Relaxed structures: P42/nmc ZrO2(001) on Fm-3m CaS(100)

5 cells of ZrO2(001) on 4 of CaS(100), with [2-10] along [011]; the film is strained by +0.0% and +0.0% in the plane and +0.2% along its normal. The learned potential PET-MAD placed the film on the substrate, for up to three pairs of terminations. DFT then relaxed up to 6 Å on each side of the interface, with the rest of the substrate held and the rest of the film rigid, and the same atoms of each slab alone.

The interface (28 Ca, 70 O, 28 S and 35 Zr atoms), relaxed in r2SCAN+rVV10:
161
Lattice="8.0386 0 0 0 8.0386 0 0 0 50.4" pbc="T T F"
S 2.013 2.008 6.623
S 6.032 2.008 6.623
S 2.013 6.027 6.623
S 6.032 6.027 6.623
Ca 0.003 4.017 6.704
Ca 4.023 4.017 6.704
Ca 0.003 8.036 6.704
Ca 4.023 8.036 6.704
S 0 -0.001 9.497
S 4.02 -0.001 9.497
Ca 2.012 2.009 9.463
Ca 6.031 2.009 9.463
S 0 4.019 9.497
S 4.02 4.019 9.497
Ca 2.012 6.028 9.463
Ca 6.031 6.028 9.463
Ca 0 0 12.32
Ca 4.019 0 12.32
S 2.01 2.01 12.32
S 6.029 2.01 12.32
Ca 0 4.019 12.32
Ca 4.019 4.019 12.32
S 2.01 6.029 12.32
S 6.029 6.029 12.32
S 0 0 15.162
S 4.019 0 15.162
Ca 2.01 2.01 15.162
Ca 6.029 2.01 15.162
S 0 4.019 15.162
S 4.019 4.019 15.162
Ca 2.01 6.029 15.162
Ca 6.029 6.029 15.162
Ca 0 0 18.004
Ca 4.019 0 18.004
S 2.01 2.01 18.004
S 6.029 2.01 18.004
Ca 0 4.019 18.004
Ca 4.019 4.019 18.004
S 2.01 6.029 18.004
S 6.029 6.029 18.004
Ca 2.011 2.012 20.841
Ca 6.029 2.014 20.798
S 4.025 4.052 20.845
Ca 6.032 6.032 20.824
S 0.003 4.049 20.852
Ca 2.011 6.033 20.873
S 4.021 8.015 20.852
S 8.033 8.015 20.854
S 6.022 2.03 23.477
S 2.012 2.012 23.631
Ca 7.981 0.005 23.699
Ca 3.895 0.057 23.696
Ca 0.135 3.971 23.695
Ca 4.08 4.034 23.679
S 2.017 6.031 23.768
S 6.038 6.037 23.938
O 3.132 0.256 26.079
O 0.92 3.746 26.087
O 4.343 4.859 26.082
O 7.786 7.15 26.087
O 6.122 1.893 26.294
Zr 6.072 5.995 26.616
Zr 2.7 4.347 27.06
Zr 1.384 7.679 27.069
Zr 4.535 1.134 27.203
Zr 7.608 2.816 27.219
O 6.713 4.538 27.891
O 5.3 7.379 27.876
O 3.461 2.689 27.957
O 2.039 6.015 27.976
O 0.591 1.254 28.055
O 2.956 0.349 28.746
O 1.172 3.643 28.742
O 7.868 6.931 28.743
O 6.058 1.98 28.807
O 4.204 5.033 28.775
Zr 7.026 0.401 29.747
Zr 2.147 2.032 29.693
Zr 5.335 3.688 29.733
Zr 0.548 5.326 29.715
Zr 3.781 6.774 29.682
O 0.539 1.245 30.745
O 3.753 2.832 30.715
O 6.964 4.483 30.687
O 2.149 6.074 30.741
O 5.371 7.638 30.676
O 2.947 0.457 31.321
O 6.174 2.052 31.346
O 1.357 3.652 31.316
O 4.577 5.251 31.309
O 7.773 6.88 31.315
Zr 4.566 1.246 32.331
Zr 7.781 2.854 32.331
Zr 2.958 4.462 32.331
Zr 6.173 6.07 32.331
Zr 1.35 7.677 32.331
O 0.547 1.247 33.372
O 3.763 2.855 33.372
O 6.978 4.462 33.372
O 2.155 6.07 33.372
O 5.37 7.678 33.372
O 2.96 0.442 33.895
O 6.175 2.05 33.895
O 1.352 3.657 33.895
O 4.567 5.265 33.895
O 7.783 6.873 33.895
Zr 6.978 0.442 34.936
Zr 2.155 2.05 34.936
Zr 5.37 3.658 34.936
Zr 0.547 5.265 34.936
Zr 3.762 6.873 34.936
O 0.547 1.246 35.978
O 3.763 2.854 35.978
O 6.978 4.462 35.978
O 2.155 6.069 35.978
O 5.371 7.677 35.978
O 2.958 0.442 36.5
O 6.173 2.05 36.5
O 1.35 3.658 36.5
O 4.566 5.265 36.5
O 7.781 6.873 36.5
Zr 4.566 1.246 37.541
Zr 7.781 2.854 37.541
Zr 2.958 4.462 37.541
Zr 6.173 6.07 37.541
Zr 1.35 7.677 37.541
O 0.55 1.248 38.55
O 3.766 2.856 38.55
O 6.981 4.464 38.55
O 2.158 6.071 38.55
O 5.373 7.679 38.55
O 2.959 0.442 39.156
O 6.174 2.049 39.156
O 1.351 3.657 39.156
O 4.566 5.265 39.156
O 7.782 6.872 39.156
Zr 6.964 0.437 40.161
Zr 2.141 2.045 40.161
Zr 5.357 3.652 40.161
Zr 0.533 5.26 40.161
Zr 3.749 6.868 40.161
O 0.539 1.234 41.132
O 3.755 2.842 41.132
O 6.97 4.45 41.132
O 2.147 6.058 41.132
O 5.362 7.665 41.132
O 2.952 0.428 41.864
O 6.167 2.036 41.864
O 1.344 3.644 41.864
O 4.56 5.252 41.864
O 7.775 6.859 41.864
Zr 4.56 1.232 42.801
Zr 7.775 2.84 42.801
Zr 2.952 4.447 42.801
Zr 6.167 6.055 42.801
Zr 1.344 7.663 42.801
O 0.541 1.234 43.749
O 3.756 2.842 43.749
O 6.972 4.45 43.749
O 2.148 6.057 43.749
O 5.364 7.665 43.749

The strained slab of P42/nmc ZrO2(001) alone (70 O and 35 Zr atoms), relaxed in r2SCAN+rVV10:
105
Lattice="8.0386 0 0 0 8.0386 0 0 0 30.72" pbc="T T F"
O 2.973 0.469 6.555
O 6.188 2.076 6.555
O 1.365 3.684 6.555
O 4.581 5.292 6.555
O 7.796 6.899 6.555
Zr 4.58 1.272 7.495
Zr 7.796 2.88 7.495
Zr 2.973 4.487 7.495
Zr 6.188 6.095 7.495
Zr 1.365 7.703 7.495
O 0.562 1.272 8.431
O 3.778 2.88 8.431
O 6.993 4.488 8.431
O 2.17 6.096 8.431
O 5.386 7.703 8.431
O 2.974 0.469 9.163
O 6.19 2.077 9.163
O 1.367 3.684 9.163
O 4.582 5.292 9.163
O 7.798 6.9 9.163
Zr 6.993 0.468 10.138
Zr 2.17 2.076 10.138
Zr 5.385 3.684 10.138
Zr 0.562 5.292 10.138
Zr 3.777 6.899 10.138
O 0.562 1.272 11.142
O 3.777 2.88 11.142
O 6.992 4.488 11.142
O 2.169 6.096 11.142
O 5.385 7.703 11.142
O 2.973 0.469 11.741
O 6.188 2.076 11.741
O 1.365 3.684 11.741
O 4.58 5.292 11.741
O 7.796 6.9 11.741
Zr 4.58 1.274 12.755
Zr 7.795 2.881 12.755
Zr 2.972 4.489 12.755
Zr 6.188 6.097 12.755
Zr 1.364 7.704 12.755
O 0.561 1.274 13.796
O 3.777 2.882 13.796
O 6.992 4.489 13.796
O 2.169 6.097 13.796
O 5.384 7.705 13.796
O 2.974 0.469 14.319
O 6.189 2.077 14.319
O 1.366 3.684 14.319
O 4.582 5.292 14.319
O 7.797 6.9 14.319
Zr 6.992 0.469 15.36
Zr 2.169 2.077 15.36
Zr 5.384 3.685 15.36
Zr 0.561 5.293 15.36
Zr 3.776 6.9 15.36
O 0.562 1.273 16.402
O 3.777 2.881 16.402
O 6.992 4.489 16.402
O 2.169 6.096 16.402
O 5.385 7.704 16.402
O 2.972 0.469 16.924
O 6.187 2.077 16.924
O 1.364 3.685 16.924
O 4.58 5.293 16.924
O 7.795 6.9 16.924
Zr 4.58 1.274 17.965
Zr 7.795 2.881 17.965
Zr 2.972 4.489 17.965
Zr 6.188 6.097 17.965
Zr 1.364 7.704 17.965
O 0.564 1.275 18.974
O 3.78 2.883 18.974
O 6.995 4.491 18.974
O 2.172 6.098 18.974
O 5.388 7.706 18.974
O 2.973 0.469 19.58
O 6.188 2.076 19.58
O 1.365 3.684 19.58
O 4.58 5.292 19.58
O 7.796 6.9 19.58
Zr 6.978 0.464 20.585
Zr 2.155 2.072 20.585
Zr 5.371 3.679 20.585
Zr 0.548 5.287 20.585
Zr 3.763 6.895 20.585
O 0.553 1.262 21.556
O 3.769 2.869 21.556
O 6.984 4.477 21.556
O 2.161 6.085 21.556
O 5.377 7.692 21.556
O 2.966 0.456 22.288
O 6.182 2.063 22.288
O 1.359 3.671 22.288
O 4.574 5.279 22.288
O 7.789 6.887 22.288
Zr 4.574 1.259 23.226
Zr 7.789 2.867 23.226
Zr 2.966 4.475 23.226
Zr 6.181 6.082 23.226
Zr 1.358 7.69 23.226
O 0.555 1.261 24.173
O 3.77 2.869 24.173
O 6.986 4.477 24.173
O 2.163 6.085 24.173
O 5.378 7.692 24.173
